Relaxed structures: Pnma Ca2SiO4(100) on Pna21 MgGeN2(100)

1 cell of Ca2SiO4(100) on 1 of MgGeN2(100), with [001] along [001]; the film is strained by +1.8% and −2.2% in the plane and +0.3% along its normal. The learned potential PET-MAD placed the film on the substrate, for up to three pairs of terminations. DFT then relaxed up to 6 Å on each side of the interface, with the rest of the substrate held and the rest of the film rigid, and the same atoms of each slab alone.

The interface (16 Ca, 14 Ge, 14 Mg, 28 N, 32 O and 8 Si atoms), relaxed in r2SCAN+rVV10:
112
Lattice="5.1618 0 0 0 6.5931 0 0 0 53.76" pbc="T T F"
N 0.492 5.69 6.768
Mg 2.482 5.778 6.864
N 0.689 2.592 7.062
Ge 2.422 2.523 7.291
N 3.291 4.041 7.625
Mg 5.158 0.777 7.707
Ge 0.016 4.23 7.652
N 3.08 0.938 7.856
N 0.474 4.229 9.521
Mg 2.58 4.145 9.649
N 0.685 0.701 9.731
Ge 2.527 0.809 9.695
N 3.282 5.895 10.405
Mg 5.161 2.481 10.516
Ge 5.144 5.75 10.462
N 3.063 2.346 10.602
N 0.488 5.648 12.258
Mg 2.58 5.781 12.341
Ge 2.541 2.467 12.403
N 0.681 2.59 12.478
N 3.262 4.004 13.138
Ge 5.122 4.126 13.213
Mg 0 0.812 13.275
N 3.069 0.945 13.358
N 0.488 4.242 15.003
Ge 2.541 0.83 15.148
Mg 2.58 4.109 15.086
N 0.681 0.707 15.223
N 3.262 5.886 15.883
Mg 0 2.484 16.02
Ge 5.122 5.763 15.958
N 3.069 2.351 16.103
N 0.488 5.648 17.748
Mg 2.58 5.781 17.831
Ge 2.541 2.467 17.893
N 0.681 2.59 17.968
N 3.262 4.004 18.628
Ge 5.122 4.126 18.703
Mg 0 0.812 18.765
N 3.069 0.945 18.848
N 0.48 4.258 20.503
Ge 2.542 0.826 20.63
Mg 2.572 4.156 20.562
N 0.683 0.712 20.731
N 3.254 5.903 21.404
N 3.068 2.395 21.488
Mg 0.02 2.49 21.536
Ge 5.107 5.776 21.463
Ge 2.629 2.429 23.272
N 0.474 5.639 23.262
Mg 2.561 5.81 23.434
N 0.704 2.58 23.569
Ge 5.046 4.135 24.137
N 3.241 3.971 24.155
Mg 5.027 0.736 24.316
N 3.036 0.998 24.293
Ca 1.834 2.377 25.804
O 0.503 4.376 25.994
O 0.54 0.461 26.213
Si 1.152 5.679 26.876
O 2.735 5.594 27.12
O 2.633 2.327 27.76
Ca 4.087 0.643 28.008
Ca 4.072 3.999 28.063
O 0.433 5.58 28.364
O 0.276 2.319 29.107
Si 1.899 2.313 29.235
O 2.564 0.994 29.939
O 2.572 3.623 29.953
Ca 1.527 5.604 30.493
Ca 4.149 2.303 31.192
O 0.007 0.303 31.836
O 0.007 4.302 31.838
O 2.852 5.6 32.608
Si 4.481 5.6 32.579
O 3.073 2.303 33.213
Ca 1.527 0.655 33.655
Ca 1.529 3.952 33.656
O 5.144 5.601 34.097
O 0.205 2.303 34.702
Si 3.737 2.303 34.731
O 3.049 1.006 35.473
O 3.049 3.6 35.474
Ca 4.068 5.6 36.118
Ca 1.487 2.303 36.796
O 0.467 0.304 37.442
O 0.469 4.303 37.44
Si 1.156 5.6 38.183
O 2.785 5.6 38.212
O 2.563 2.303 38.817
Ca 4.109 0.654 39.261
Ca 4.108 3.951 39.257
O 0.492 5.599 39.701
O 0.27 2.303 40.307
Si 1.9 2.303 40.335
O 2.588 1.006 41.076
O 2.587 3.6 41.078
Ca 1.568 5.599 41.722
Ca 4.125 2.304 42.412
O 5.153 0.305 43.004
O 5.153 4.301 43.006
Si 4.477 5.6 43.731
O 2.857 5.6 43.83
O 2.99 2.303 44.386
Ca 1.487 0.702 44.832
Ca 1.488 3.905 44.833
O 0.015 5.601 45.254
O 0.129 2.303 45.732
Si 3.687 2.304 45.9
O 3.081 0.944 46.603
O 3.084 3.667 46.6
Ca 3.946 5.604 46.996

The strained slab of Pnma Ca2SiO4(100) alone (16 Ca, 32 O and 8 Si atoms), relaxed in r2SCAN+rVV10:
56
Lattice="5.1618 0 0 0 6.5931 0 0 0 34.56" pbc="T T F"
Ca 1.358 2.306 6.749
O 0.497 0.372 7.134
O 0.497 4.24 7.133
Si 1.099 5.603 7.837
O 2.705 5.602 8
O 2.593 2.306 8.48
Ca 4.062 0.61 8.9
Ca 4.062 4.001 8.901
O 0.399 5.602 9.351
O 0.267 2.306 9.898
Si 1.888 2.306 10.001
O 2.564 1.005 10.727
O 2.564 3.607 10.727
Ca 1.538 5.602 11.331
Ca 4.14 2.306 12.015
O 5.159 0.306 12.659
O 5.159 4.305 12.661
O 2.843 5.603 13.431
Si 4.472 5.602 13.402
O 3.064 2.306 14.037
Ca 1.518 0.658 14.478
Ca 1.52 3.955 14.479
O 5.136 5.603 14.92
O 0.196 2.306 15.525
Si 3.728 2.306 15.554
O 3.041 1.009 16.296
O 3.04 3.602 16.297
Ca 4.059 5.603 16.941
Ca 1.478 2.305 17.619
O 0.458 0.306 18.265
O 0.461 4.305 18.263
Si 1.147 5.602 19.006
O 2.776 5.603 19.035
O 2.555 2.305 19.64
Ca 4.1 0.657 20.084
Ca 4.099 3.953 20.081
O 0.483 5.601 20.524
O 0.262 2.305 21.13
Si 1.891 2.305 21.158
O 2.579 1.008 21.899
O 2.578 3.602 21.901
Ca 1.559 5.602 22.545
Ca 4.116 2.306 23.235
O 5.144 0.308 23.827
O 5.144 4.303 23.829
Si 4.468 5.602 24.554
O 2.848 5.603 24.653
O 2.981 2.305 25.209
Ca 1.478 0.705 25.655
Ca 1.479 3.907 25.656
O 0.006 5.603 26.077
O 0.12 2.305 26.555
Si 3.678 2.307 26.724
O 3.072 0.947 27.426
O 3.075 3.669 27.423
Ca 3.937 5.606 27.82
